Relaxed point defects in Sr5Ta4O15 (P-3m1)

Each is one defect in a periodic cell, named by the atoms that it adds and removes. Nearby atoms may have rearranged, and its site needn't be the most stable one. Unless it was free, the lattice is the bulk crystal's, which may come from another functional.

One interstitial Cl atom (ClO45Sr15Ta12, charge -1), loosely relaxed in r2SCAN:
73
Lattice="8.4917 4.9027 0 0 9.8054 0 0 0 11.538" pbc="T T T"
Sr 8.456 5.02 0.037
O 1.301 7.621 0.019
O 6.932 12.131 0.031
O 1.255 2.404 0.149
O 5.824 4.928 0.103
O 0.09 4.958 0.062
Sr 2.821 5.007 0.056
O 4.122 7.375 0.155
Ta 2.853 1.664 1.225
Ta 5.653 6.727 1.331
Ta 8.437 11.5 1.266
O 6.316 8.613 1.598
O 4.466 10.742 2.024
O 4.268 5.413 2.111
O 1.528 5.914 2.177
O 7.242 5.997 2.172
O 1.56 10.45 2.215
O 8.287 13.239 2.152
O 2.728 3.203 2.379
Sr 5.654 3.401 2.398
Sr 0.117 3.338 2.538
O 7.247 10.7 2.475
Sr 2.64 8.19 2.567
O 4.939 7.536 3.023
Ta 5.614 9.423 3.324
Ta 8.451 4.978 3.645
Ta 2.879 4.987 3.658
O 3.993 9.422 4.344
O 6.916 8.739 4.449
O 0.352 1.704 4.458
O 1.313 4.326 4.486
O 6.875 4.49 4.473
O 1.167 8.742 4.493
O 4.175 4.093 4.625
O 2.896 6.607 4.567
Cl 5.808 11.573 4.658
Sr 2.878 1.816 5.07
Sr 0.168 6.527 5.182
Sr 5.552 6.509 5.178
Sr 8.468 8.143 6.402
Sr 2.844 8.394 6.375
Sr 5.666 3.474 6.826
O 1.367 1.028 6.959
O 6.983 5.586 7.12
O 4.024 6.116 7.135
O 0.317 8.201 7.108
O 5.986 8.262 7.058
O 4.109 10.449 7.093
O 6.949 11.007 7.146
O 3.141 3.345 7.158
O 1.177 5.428 7.17
Ta 0.087 0.069 7.904
Ta 5.679 9.89 7.912
Ta 2.79 4.99 7.982
Sr 2.816 1.707 9.032
Sr 5.716 6.649 9.024
Sr 8.486 11.529 9.079
O 0.024 1.752 9.206
O 4.419 4.429 9.311
O 4.382 8.844 9.347
O 1.525 9.224 9.311
O 7.197 9.273 9.341
O 5.421 11.567 9.316
O 2.611 6.566 9.43
O 7.209 13.822 9.365
O 1.618 3.995 9.484
Ta 5.652 3.413 10.4
Ta 2.815 8.243 10.379
Ta 8.481 8.222 10.384
O 6.961 7.278 11.238
Sr 5.611 9.944 11.341
O 2.974 9.96 11.423
O 4.084 2.739 11.512

One interstitial Cl atom (ClO45Sr15Ta12, charge +1), loosely relaxed in r2SCAN:
73
Lattice="8.4917 4.9027 0 0 9.8054 0 0 0 11.538" pbc="T T T"
Sr 8.466 4.967 0.033
O 1.535 7.235 0.051
O 0.139 4.791 0.165
O 2.914 9.683 0.179
O 5.716 4.754 0.252
Ta 2.826 1.655 1.186
Ta 0 6.581 1.206
Ta 5.624 6.567 1.164
O 2.7 3.409 2.028
O 5.464 8.276 2.095
O 7.037 10.597 2.133
O 8.292 13.195 2.093
O 1.399 0.854 2.224
O 4.224 5.736 2.211
O 7.196 6.017 2.2
O 4.241 10.815 2.339
O 1.349 5.898 2.429
Sr 0.031 3.294 2.475
Sr 5.627 13.03 2.476
Sr 2.815 8.123 2.554
Ta 8.349 5.022 3.545
Ta 2.87 4.851 3.638
Ta 5.607 9.818 3.609
O 6.742 4.481 4.302
O 1.267 8.796 4.34
O 4.099 3.696 4.389
O 6.991 8.793 4.377
O 1.379 4.075 4.471
O 4.129 9.139 4.516
O 5.984 11.422 4.47
O 0.183 1.613 4.571
O 3.126 6.453 4.558
Sr 8.445 10.908 4.802
Sr 5.702 6.641 5.094
Sr 2.758 11.376 5.088
Cl 0.233 8.397 5.993
Sr 5.551 3.273 6.333
Sr 0.073 3.235 6.524
Sr 3.009 8.064 6.503
O 4.391 5.532 7.022
O 1.515 5.898 6.99
O 7.227 5.985 7.024
O 7.284 10.335 6.995
O 4.412 10.851 6.959
O 2.649 3.261 7.069
O 5.455 8.186 7.112
O 1.593 10.448 7.203
O 7.823 13.057 7.531
Ta 2.836 4.935 7.87
Ta 5.71 9.882 7.865
Ta 8.474 5.095 8.045
Sr 2.911 1.709 9.011
Sr 5.609 6.607 9.009
Sr 0.042 6.464 9.075
O 0.099 1.774 9.204
O 2.9 6.676 9.168
O 5.773 11.594 9.173
O 1.393 4.267 9.34
O 4.176 9.219 9.343
O 4.182 4.157 9.429
O 7.03 9.094 9.432
O 7 4.492 9.505
O 1.274 8.99 9.489
Ta 5.694 3.329 10.331
Ta 2.829 8.223 10.327
Ta 0.011 3.341 10.376
O 7.202 12.162 11.35
O 1.475 2.329 11.389
O 4.344 7.236 11.352
Sr 2.846 4.943 11.516
O 7.095 7.299 11.454
Sr 5.636 9.857 11.521
O 4.315 12.152 11.499

One interstitial Cl atom (ClO45Sr15Ta12, atomic moments summing to 0.9 μB), loosely relaxed in r2SCAN:
73
Lattice="8.4917 4.9027 0 0 9.8054 0 0 0 11.538" pbc="T T T"
Sr 2.8 4.989 0.041
Sr 8.482 5.008 0.02
O 1.288 7.589 -0.001
O 1.263 2.411 0.142
O 0.047 4.933 0.088
O 5.842 4.924 0.073
O 4.121 7.355 0.141
O 6.92 12.133 0.054
Ta 2.843 1.68 1.223
Ta 5.657 6.624 1.243
Ta 8.445 11.497 1.261
O 6.247 8.544 1.707
O 4.452 10.733 2.044
O 4.291 5.394 2.086
O 1.532 5.915 2.17
O 7.224 5.968 2.174
O 1.541 10.484 2.227
O 8.316 13.222 2.168
O 2.726 3.222 2.378
Sr 5.68 3.383 2.382
Sr 2.624 8.227 2.513
O 7.224 10.693 2.471
Sr 0.122 3.341 2.572
O 4.968 7.572 2.918
Ta 5.606 9.532 3.403
Ta 2.896 4.99 3.65
Ta 8.465 4.984 3.656
O 4.019 9.424 4.39
O 0.318 1.724 4.473
O 1.324 4.386 4.499
O 6.902 4.459 4.487
O 3.042 6.661 4.471
O 1.213 8.773 4.493
O 6.895 8.762 4.473
O 4.181 4.098 4.622
Cl 5.796 11.609 4.673
Sr 2.846 1.821 5.109
Sr 5.608 6.508 5.176
Sr 0.152 6.578 5.182
Sr 8.465 8.183 6.431
Sr 2.867 8.354 6.388
Sr 5.643 3.504 6.835
O 1.343 1.072 6.988
O 1.198 5.467 7.147
O 6.976 5.588 7.129
O 4.052 6.076 7.109
O 0.326 8.214 7.099
O 5.957 8.255 7.056
O 4.095 10.446 7.095
O 6.945 10.994 7.127
O 3.119 3.34 7.157
Ta 0.081 0.071 7.906
Ta 5.673 9.889 7.905
Ta 2.793 4.994 7.968
Sr 2.811 1.704 9.031
Sr 5.703 6.646 9.02
Sr 8.488 11.521 9.054
O 4.413 4.399 9.309
O 8.486 6.622 9.26
O 1.526 9.222 9.313
O 7.198 9.255 9.327
O 5.43 11.536 9.327
O 2.633 6.564 9.412
O 4.38 8.856 9.356
O 7.208 13.789 9.356
O 1.587 4.007 9.469
Ta 5.656 3.376 10.377
Ta 2.816 8.24 10.366
Ta 8.481 8.22 10.371
O 6.926 7.323 11.269
Sr 5.618 9.922 11.353
O 4.087 2.726 11.514
O 2.958 9.927 11.467

One interstitial O atom (O46Sr15Ta12), relaxed in r2SCAN with the lattice free:
73
Lattice="-0.0061 -9.7972 -0.0071 8.5089 -4.8932 0.0023 0.0079 0.0086 11.6118" pbc="T T T"
O 7.182 -12.412 0.011
O 4.363 -12.046 0.029
Sr 2.83 -4.906 0.016
O 5.453 -4.908 0.025
Sr 8.504 -4.908 0.01
O 1.541 -2.616 0.048
O 1.493 -7.172 0.059
Ta 2.851 -8.188 1.193
Ta 8.478 -8.182 1.218
Ta 5.653 -3.265 1.225
O 6.876 -8.769 2.095
O 4.177 -9.219 2.177
O 3.079 -6.536 2.192
O 1.281 -4.313 2.219
O 7.01 -4.281 2.192
O 4.124 -3.909 2.218
O 0.154 -1.652 2.243
O 5.915 -11.45 2.282
O 1.355 -8.863 2.256
Sr 0.058 -6.618 2.44
Sr 5.669 -6.515 2.536
Sr 2.764 -1.656 2.569
Ta 5.599 -9.794 3.618
Ta 2.829 -4.944 3.661
Ta 8.464 -4.897 3.666
O 7.569 -10.041 4.193
O 4.152 -10.684 4.434
O 8.236 -13.04 4.467
O 5.385 -8.16 4.451
O 1.624 -6.087 4.476
O 7.141 -5.883 4.526
O 4.398 -5.477 4.491
O 2.538 -3.309 4.509
O 1.414 -10.496 4.562
O 6.629 -10.797 5.024
Sr 2.83 -8.278 5.123
Sr 5.702 -3.345 5.193
Sr 0.083 -3.068 5.224
Sr 2.876 -11.433 6.482
Sr 5.61 -6.576 6.467
Sr 0.094 -6.532 6.468
O 1.57 -9.252 7.135
O 7.257 -9.248 7.13
O 4.41 -8.742 7.114
O 2.591 -6.534 7.126
O 7.28 -13.542 7.153
O 5.292 -11.449 7.174
O 8.14 -6.507 7.175
O 4.437 -4.36 7.152
O 1.597 -3.807 7.163
Ta 8.5 -14.671 7.983
Ta 5.684 -9.809 7.956
Ta 2.865 -4.906 7.985
Sr 2.861 -8.174 9.062
Sr 8.507 -8.171 9.078
Sr 5.672 -3.254 9.092
O 6.982 -10.811 9.394
O 4.159 -10.406 9.428
O 0.26 -8.201 9.441
O 5.898 -8.165 9.385
O 4.132 -5.899 9.423
O 1.334 -5.545 9.401
O 6.979 -5.463 9.42
O 3.083 -3.29 9.443
O 1.3 -1.031 9.406
Ta 0.005 -6.538 10.407
Ta 5.69 -6.524 10.409
Ta 2.836 -1.633 10.42
O 2.612 -9.772 11.587
Sr 5.686 -9.799 11.593
O 8.317 -9.783 11.587
O 4.374 -7.539 11.606
O 7.239 -7.147 11.557

F in place of one O atom (FO44Sr15Ta12, charge -1), loosely relaxed in r2SCAN:
72
Lattice="8.4917 4.9027 0 0 9.8054 0 0 0 11.538" pbc="T T T"
Sr 2.911 4.913 0.014
Sr 0.024 9.731 0.01
Sr 5.672 9.79 0.039
O 4.122 7.479 0.181
O 6.948 12.372 0.192
O 1.268 2.579 0.258
Ta 0.012 6.537 1.161
Ta 5.681 6.558 1.16
Ta 2.888 11.423 1.209
O 1.416 5.543 2.059
O 7.113 5.612 2.076
O 4.273 10.467 2.118
O 0.235 8.192 2.231
O 5.91 8.2 2.244
O 1.406 0.94 2.308
O 3.089 3.283 2.256
O 4.212 5.847 2.265
O 7.053 10.739 2.31
Sr 0.026 3.251 2.609
Sr 2.859 8.151 2.558
Sr 5.704 13.068 2.562
Ta 2.87 4.896 3.618
Ta 0.038 9.793 3.624
Ta 5.704 9.79 3.646
O 2.43 6.534 4.435
O 1.575 3.818 4.465
O 4.416 4.398 4.523
O 8.133 6.525 4.473
O 4.399 8.707 4.472
O 1.572 9.26 4.529
O 5.293 11.434 4.464
O 7.224 13.622 4.455
O 7.232 9.252 4.563
Sr 2.805 1.643 5.062
Sr 5.669 6.57 5.111
Sr 8.454 11.447 5.091
Sr 0.012 3.273 6.442
Sr 5.633 3.318 6.431
Sr 2.77 8.153 6.423
O 1.213 1.112 7
O 3.082 3.268 7.015
O 4.043 6.003 6.99
O 0.259 8.18 7.012
O 4.012 10.347 7.042
O 6.843 10.939 7.015
O 1.218 5.457 7.113
O 6.886 5.465 7.104
O 5.972 8.188 7.089
Ta 2.826 4.903 7.904
Ta 8.485 4.908 7.901
Ta 5.575 9.847 7.872
Sr 2.784 1.644 8.972
Sr 5.609 6.513 8.995
F 7.388 9.086 9.048
Sr 8.469 11.483 8.979
O 4.452 4.121 9.12
O 1.631 9.058 9.124
O 0.04 1.572 9.39
O 1.624 3.946 9.424
O 2.889 6.438 9.383
O 4.498 8.871 9.399
O 5.724 11.296 9.399
O 7.297 13.76 9.402
Ta 2.841 8.18 10.34
Ta 5.664 13.066 10.342
Ta 0.101 3.22 10.473
O 6.892 7.451 11.314
O 4.093 2.49 11.385
O 5.536 4.979 11.444
O 1.28 7.398 11.375
O 8.295 9.892 11.389
O 2.691 9.893 11.46

F in place of one O atom (FO44Sr15Ta12, atomic moments summing to 0.8 μB), relaxed in r2SCAN:
72
Lattice="8.4917 4.9027 0 0 9.8054 0 0 0 11.538" pbc="T T T"
Sr 2.91 4.914 0.013
Sr 0.023 9.73 0.01
Sr 5.671 9.792 0.038
O 4.125 7.484 0.183
O 6.95 12.374 0.192
O 1.271 2.582 0.254
Ta 0.009 6.539 1.176
Ta 5.678 6.557 1.173
Ta 2.885 11.424 1.219
O 1.422 5.541 2.053
O 7.116 5.607 2.07
O 4.276 10.464 2.112
O 3.092 3.273 2.249
O 0.239 8.179 2.226
O 5.913 8.188 2.24
O 1.415 0.932 2.295
O 4.226 5.838 2.256
O 7.066 10.726 2.294
Sr 0.02 3.257 2.604
Sr 2.853 8.153 2.555
Sr 5.699 13.07 2.559
Ta 2.86 4.896 3.628
Ta 0.03 9.797 3.634
Ta 5.695 9.791 3.655
O 2.435 6.534 4.432
O 1.573 3.814 4.461
O 4.409 4.398 4.522
O 8.139 6.528 4.471
O 4.4 8.703 4.468
O 1.57 9.265 4.526
O 5.3 11.435 4.461
O 7.224 13.621 4.452
O 7.229 9.255 4.56
Sr 2.805 1.645 5.069
Sr 5.668 6.567 5.117
Sr 8.453 11.447 5.098
Sr 0.01 3.277 6.443
Sr 5.636 3.318 6.429
Sr 2.773 8.152 6.418
O 1.213 1.117 7.011
O 3.079 3.269 7.013
O 4.045 6.005 6.998
O 0.256 8.182 7.009
O 4.015 10.347 7.041
O 6.843 10.94 7.022
O 1.223 5.46 7.115
O 6.889 5.465 7.108
O 5.964 8.189 7.086
Ta 2.832 4.9 7.893
Ta 8.491 4.905 7.891
Ta 5.58 9.844 7.862
Sr 2.791 1.639 8.972
Sr 5.618 6.511 8.995
Sr 8.477 11.477 8.979
O 4.446 4.122 9.127
O 1.625 9.058 9.132
F 7.378 9.088 9.054
O 0.03 1.58 9.405
O 1.61 3.947 9.427
O 2.882 6.45 9.392
O 4.484 8.873 9.402
O 5.713 11.309 9.405
O 7.283 13.756 9.403
Ta 2.849 8.178 10.332
Ta 5.672 13.063 10.334
Ta 0.108 3.219 10.466
O 6.897 7.46 11.323
O 4.097 2.494 11.39
O 5.539 4.984 11.44
O 1.283 7.399 11.379
O 8.297 9.893 11.385
O 2.693 9.896 11.458

F in place of one O atom (FO44Sr15Ta12, charge +1), loosely relaxed in r2SCAN:
72
Lattice="8.4917 4.9027 0 0 9.8054 0 0 0 11.538" pbc="T T T"
O 5.549 4.869 0.025
O 2.735 9.777 0.018
O 8.383 9.769 0.003
O 1.271 2.404 0.153
O 4.132 7.355 0.162
O 6.929 12.203 0.158
Ta 2.797 1.651 1.165
Ta 0.006 6.523 1.207
Ta 5.667 6.529 1.206
O 1.591 5.819 2.119
O 7.255 5.81 2.105
O 4.459 10.751 2.131
O 2.79 3.304 2.175
O 8.458 13.094 2.199
O 5.678 8.192 2.253
O 4.409 5.614 2.353
O 7.287 10.447 2.371
O 1.608 10.511 2.36
Sr 0.011 3.26 2.486
Sr 5.655 3.327 2.522
Sr 2.785 8.142 2.543
Ta 5.561 9.895 3.512
Ta 2.811 4.897 3.657
Ta 8.485 4.918 3.654
O 1.196 4.359 4.44
O 6.89 4.354 4.448
O 4.091 9.269 4.439
O 0.205 1.674 4.489
O 4.043 3.785 4.512
O 3.079 6.536 4.51
O 1.242 8.749 4.53
F 6.881 8.693 4.534
O 5.961 11.415 4.478
Sr 2.763 1.63 5.098
Sr 5.617 6.483 5.1
Sr 0.014 6.565 5.087
Sr 2.813 8.177 6.45
Sr 5.639 13.044 6.434
Sr 0.014 3.251 6.491
O 4.401 5.43 7.012
O 5.316 8.165 7.012
O 7.22 10.331 6.963
O 1.548 10.36 7.01
O 2.475 3.267 7.053
O 1.569 5.998 7.092
O 7.219 5.998 7.086
O 4.383 10.884 7.055
O 8.13 13.069 7.056
Ta 2.848 4.895 7.889
Ta 0.004 9.798 7.885
Ta 5.673 9.794 7.851
Sr 0.006 6.533 8.973
Sr 5.666 6.534 8.978
Sr 2.843 11.428 8.971
O 4.238 3.938 9.242
O 1.416 8.846 9.232
O 7.075 8.844 9.203
O 0.221 1.589 9.339
O 5.884 11.395 9.316
O 1.44 4.181 9.413
O 7.104 4.184 9.426
O 3.065 6.486 9.353
O 4.272 9.08 9.39
Ta 2.838 8.153 10.33
Ta 8.483 8.158 10.315
Ta 5.668 13.048 10.329
O 4.129 2.385 11.403
O 1.304 7.303 11.408
O 6.956 7.321 11.403
Sr 2.859 4.921 11.525
Sr 0.015 9.789 11.521
Sr 5.68 9.798 11.478

One interstitial Cu atom (CuO45Sr15Ta12, charge +1), loosely relaxed in r2SCAN:
73
Lattice="8.4917 4.9027 0 0 9.8054 0 0 0 11.538" pbc="T T T"
O 4.175 2.634 0.023
O 0.253 4.888 0.016
Sr 2.849 4.9 0
O 5.918 4.889 0.013
O 6.98 7.575 0.013
Sr 0.024 9.805 -0.001
O 3.091 9.79 0.017
Sr 5.671 9.804 0
Ta 0.014 6.526 1.187
Ta 5.662 6.553 1.171
Ta 2.843 11.435 1.203
O 8.217 13.117 2.11
O 2.631 3.274 2.217
O 4.358 5.522 2.174
O 1.553 5.936 2.217
O 7.239 5.938 2.163
O 5.436 8.184 2.198
O 1.53 10.398 2.18
O 7.196 10.427 2.215
O 4.375 10.812 2.225
Sr 0.034 3.296 2.532
Sr 2.868 8.177 2.52
Sr 5.644 13.052 2.495
Ta 8.429 4.902 3.47
Ta 2.867 4.942 3.628
Ta 5.681 9.792 3.633
O 1.207 8.6 4.337
O 0.271 1.606 4.434
O 6.923 4.352 4.417
O 4.169 3.889 4.455
O 1.307 4.35 4.471
O 3.203 6.561 4.475
O 6.958 8.722 4.467
O 4.104 9.245 4.471
O 5.926 11.441 4.485
Sr 3.099 11.556 5.045
Sr 0.024 6.499 5.121
Sr 5.735 6.507 5.087
Cu 1.019 9.81 5.761
Sr 0.023 3.302 6.415
Sr 3.094 8.052 6.5
Sr 5.735 13.102 6.452
O 3.212 3.24 7.072
O 1.309 5.445 7.066
O 6.931 5.447 7.12
O 4.174 5.911 7.075
O 0.291 8.196 7.11
O 5.936 8.165 7.061
O 4.108 10.358 7.068
O 6.964 10.886 7.065
O 1.215 1.203 7.195
Ta 2.871 4.865 7.91
Ta 5.687 9.819 7.905
Ta 8.439 4.903 8.066
Sr 0.039 6.509 9.006
Sr 5.647 6.559 9.041
Sr 2.872 11.434 9.02
O 1.56 3.878 9.331
O 2.635 6.542 9.301
O 4.381 8.809 9.324
O 7.203 9.194 9.332
O 5.442 11.437 9.32
O 4.364 4.293 9.372
O 8.221 6.501 9.41
O 1.535 9.224 9.371
O 7.244 13.682 9.378
Ta 2.847 8.174 10.335
Ta 0.017 3.275 10.351
Ta 5.665 13.056 10.366
O 1.34 2.261 11.533
O 4.179 7.148 11.498
O 1.336 7.522 11.528
O 6.987 12.016 11.507

One interstitial Cu atom (CuO45Sr15Ta12, charge +3), loosely relaxed in r2SCAN:
73
Lattice="8.4917 4.9027 0 0 9.8054 0 0 0 11.538" pbc="T T T"
O 1.575 7.181 0.015
O 7.204 7.195 0.014
O 4.39 12.112 0.043
Ta 0.019 6.497 1.138
Ta 2.824 1.645 1.191
Ta 5.646 6.557 1.158
O 1.241 1.001 2.125
O 6.967 5.438 2.14
O 6.967 10.813 2.143
O 3.021 3.261 2.241
O 1.314 5.497 2.164
O 4.123 5.922 2.179
O 0.358 8.165 2.225
O 5.894 8.165 2.213
O 4.141 10.449 2.209
Sr 5.577 3.238 2.48
Sr 0.032 3.303 2.516
Sr 2.918 8.183 2.471
Ta 8.393 14.609 3.33
Ta 2.806 4.962 3.621
Ta 5.7 9.808 3.615
O 8.054 6.466 4.403
O 2.487 6.626 4.419
O 5.488 11.468 4.444
O 7.293 13.599 4.422
O 1.551 3.868 4.467
O 4.372 4.351 4.457
O 4.382 8.782 4.455
O 7.253 9.225 4.454
O 1.503 9.641 4.56
Sr 3.093 1.843 4.982
Sr 5.622 6.595 5.097
Sr 8.46 11.441 5.072
Cu 0.44 0.728 5.758
Sr 2.933 8.15 6.411
Sr 5.674 13.043 6.445
Sr 0.066 3.587 6.505
O 7.619 6.106 6.946
O 2.599 3.266 7.035
O 1.591 5.951 7.048
O 4.378 10.876 7.048
O 4.502 5.468 7.092
O 5.438 8.171 7.058
O 1.588 10.171 7.117
O 7.205 10.464 7.067
O 8.12 13.093 7.11
Ta 2.9 4.903 7.885
Ta 5.658 9.827 7.895
Ta 8.464 14.556 8.184
Sr 2.854 1.667 8.986
Sr 0.028 6.434 9.028
Sr 5.638 6.614 9.043
O 4.116 3.883 9.345
O 1.323 4.232 9.26
O 6.897 4.395 9.298
O 3.064 6.525 9.33
O 6.979 8.81 9.319
O 4.125 9.18 9.292
O 0.249 1.569 9.382
O 1.229 8.75 9.385
O 5.894 11.44 9.357
Ta 0.024 3.256 10.316
Ta 5.627 3.258 10.373
Ta 2.868 8.16 10.357
Sr 0.026 0.03 11.526
O 1.55 2.672 11.523
Sr 2.833 4.897 11.525
O 5.438 4.943 11.505
O 4.386 7.574 11.517
O 2.646 9.826 11.505
Sr 5.679 9.822 11.522
O 8.314 9.857 11.461
O 7.236 12.521 11.525

One interstitial Cu atom (CuO45Sr15Ta12, charge -1), loosely relaxed in r2SCAN:
73
Lattice="8.4917 4.9027 0 0 9.8054 0 0 0 11.538" pbc="T T T"
Sr 5.696 9.741 0.014
Sr 0.037 9.786 0.046
O 6.963 12.195 0.094
O 7.171 7.425 0.155
O 2.711 9.62 0.167
Cu 4.443 3.946 0.961
Ta 3.004 1.769 1.112
Ta 5.694 6.54 1.212
Ta 8.463 11.436 1.228
O 4.311 5.519 2.195
O 1.518 5.828 2.177
O 5.445 8.212 2.199
O 1.438 10.573 2.175
O 4.408 10.805 2.2
O 8.383 13.101 2.224
O 7.115 5.853 2.33
O 7.176 10.473 2.331
O 2.533 3.191 2.47
Sr 2.821 8.22 2.491
Sr 0.059 3.228 2.56
Sr 5.911 12.914 2.92
Ta 0.113 0.068 3.655
Ta 2.819 4.876 3.674
Ta 5.677 9.717 3.688
O 3.186 6.549 4.447
O 6.864 8.544 4.497
O 1.34 8.735 4.464
O 4.049 9.295 4.464
O 0.404 1.666 4.552
O 4.143 3.866 4.563
O 7.071 4.344 4.589
O 1.228 4.444 4.55
O 6.027 11.311 4.644
Sr 2.871 1.677 5.068
Sr 5.646 6.401 5.141
Sr 0.054 6.58 5.127
Sr 2.857 8.229 6.423
Sr 8.481 8.125 6.457
Sr 5.688 13.003 6.607
O 2.487 3.27 7.045
O 1.62 6.053 7.007
O 7.274 10.249 7.049
O 4.388 10.842 7.041
O 8.188 13.042 7.04
O 4.436 5.363 7.099
O 7.21 5.99 7.101
O 5.306 8.128 7.069
O 1.522 10.338 7.05
Ta 2.804 4.917 7.876
Ta 5.673 9.775 7.894
Ta 8.454 14.671 7.918
Sr 2.786 1.618 8.952
Sr 5.622 6.452 9.037
Sr 8.455 11.481 8.983
O 1.226 4.256 9.233
O 5.929 11.427 9.188
O 6.97 4.117 9.292
O 2.925 6.521 9.306
O 1.309 8.913 9.346
O 4.144 9.13 9.319
O 0.092 1.571 9.392
O 4.067 3.963 9.408
O 6.898 8.774 9.367
Ta 8.456 8.145 10.335
Ta 2.826 8.226 10.351
Ta 5.547 12.974 10.4
O 4.172 11.501 10.992
Sr 2.48 5.082 11.293
O 5.864 5.059 11.428
O 1.52 2.569 11.472
O 1.303 7.3 11.461
O 4.248 7.311 11.511
O 8.436 9.82 11.524

One interstitial Cu atom (CuO45Sr15Ta12, atomic moments summing to 0.8 μB), relaxed in r2SCAN:
73
Lattice="8.4917 4.9027 0 0 9.8054 0 0 0 11.538" pbc="T T T"
Sr 2.835 4.851 0.009
O 5.582 4.873 0.031
Sr 5.663 9.794 0.012
O 6.932 12.241 0.126
O 1.345 2.62 0.174
O 2.969 9.688 0.195
Sr 8.135 14.465 0.213
Ta 0.006 6.474 1.224
Ta 5.633 6.537 1.225
Ta 2.893 11.439 1.324
O 1.385 5.543 2.175
O 4.1 5.871 2.239
O 5.764 8.21 2.223
O 1.327 0.934 2.253
O 3.078 3.286 2.295
O 6.967 5.565 2.267
O 0.119 8.166 2.267
O 4.245 10.565 2.322
O 7.023 10.665 2.28
Sr 0.002 3.242 2.574
Sr 2.848 8.17 2.577
Sr 5.699 13.031 2.639
Ta 2.861 4.919 3.674
Ta 0.016 9.782 3.694
Ta 5.709 9.774 3.705
O 1.586 3.796 4.468
O 4.444 4.403 4.518
O 2.462 6.544 4.506
O 8.17 6.523 4.509
O 4.418 8.685 4.511
O 1.605 9.272 4.513
O 5.402 11.424 4.543
O 7.264 9.212 4.551
O 7.272 13.591 4.567
Sr 2.859 11.443 5.015
Sr 0.003 6.52 5.145
Sr 5.689 6.538 5.132
Sr 2.837 8.203 6.44
Sr 5.675 13.057 6.447
Sr 0.054 3.239 6.455
O 3.15 3.354 6.926
O 1.267 1.069 7.021
O 4.162 10.337 6.957
O 1.214 5.437 7.063
O 6.898 5.366 7.067
O 4.057 6.068 7.063
O 6.054 8.134 7.065
O 6.947 10.896 7.065
O 0.412 8.16 7.184
Ta 2.804 4.947 7.875
Ta 8.488 4.922 7.927
Ta 5.704 9.772 7.876
Sr 3.037 11.557 8.652
Sr 5.644 6.525 8.996
Sr 8.456 11.418 9.04
O 8.218 6.584 9.213
O 1.527 3.926 9.318
O 4.303 4.204 9.266
O 2.624 6.55 9.309
O 4.312 8.867 9.295
O 7.102 9.151 9.347
O 5.529 11.4 9.3
O 7.193 13.743 9.406
O 1.512 9.365 9.457
Ta 5.607 3.24 10.345
Ta 8.446 8.181 10.33
Ta 2.837 8.15 10.375
Cu 1.6 1.073 10.689
O 4.11 2.427 11.462
O 4.205 7.295 11.514
O 7.036 7.333 11.537
O 1.304 7.404 11.493
O 8.434 9.862 11.489

One interstitial Cu atom (CuO45Sr15Ta12, charge +2, atomic moments summing to 0.9 μB), loosely relaxed in r2SCAN:
73
Lattice="8.4917 4.9027 0 0 9.8054 0 0 0 11.538" pbc="T T T"
O 4.181 2.635 0.028
O 0.257 4.888 0.017
Sr 2.854 4.901 0.001
O 5.954 4.891 0.011
O 6.979 7.576 0.004
Sr 0.04 9.805 -0.001
O 3.092 9.791 0.015
Sr 5.664 9.804 0
Ta 0.014 6.509 1.176
Ta 5.652 6.561 1.162
Ta 2.843 11.427 1.201
O 8.203 13.126 2.103
O 2.638 3.269 2.215
O 4.37 5.517 2.174
O 1.545 5.934 2.222
O 7.257 5.996 2.194
O 5.432 8.186 2.188
O 1.515 10.387 2.153
O 7.206 10.421 2.219
O 4.365 10.795 2.232
Sr 0.056 3.299 2.533
Sr 2.874 8.172 2.526
Sr 5.614 13.022 2.494
Ta 8.396 4.862 3.38
Ta 2.865 4.93 3.628
Ta 5.688 9.772 3.637
O 1.165 8.606 4.348
O 6.925 4.385 4.41
O 0.475 1.459 4.522
O 4.169 3.882 4.459
O 1.309 4.321 4.47
O 3.175 6.555 4.475
O 6.968 8.674 4.451
O 4.109 9.23 4.477
O 5.946 11.423 4.48
Sr 3.081 11.547 5.043
Sr 0.033 6.473 5.105
Sr 5.691 6.511 5.093
Cu 0.813 9.801 5.768
Sr 0.031 3.326 6.43
Sr 5.689 3.294 6.444
Sr 3.088 8.06 6.503
O 0.489 8.342 7.022
O 3.181 3.245 7.071
O 6.934 5.417 7.127
O 1.312 5.474 7.067
O 4.176 5.911 7.07
O 5.951 8.184 7.065
O 4.113 10.375 7.063
O 6.974 10.933 7.08
O 1.173 1.197 7.182
Ta 2.869 4.874 7.91
Ta 5.693 9.841 7.901
Ta 8.406 4.944 8.157
Sr 0.059 6.509 9.001
Sr 5.616 6.588 9.042
Sr 2.878 11.439 9.015
O 1.551 3.882 9.325
O 2.644 6.55 9.301
O 4.372 8.825 9.318
O 7.212 9.202 9.328
O 5.438 11.435 9.33
O 7.262 13.623 9.349
O 4.373 4.296 9.373
O 8.207 6.494 9.417
O 1.52 9.235 9.397
Ta 2.847 8.182 10.337
Ta 0.017 3.295 10.363
Ta 5.656 13.048 10.376
O 1.34 2.267 11.529
O 4.182 7.149 11.496
O 1.336 7.516 11.531
O 6.985 12.017 11.518
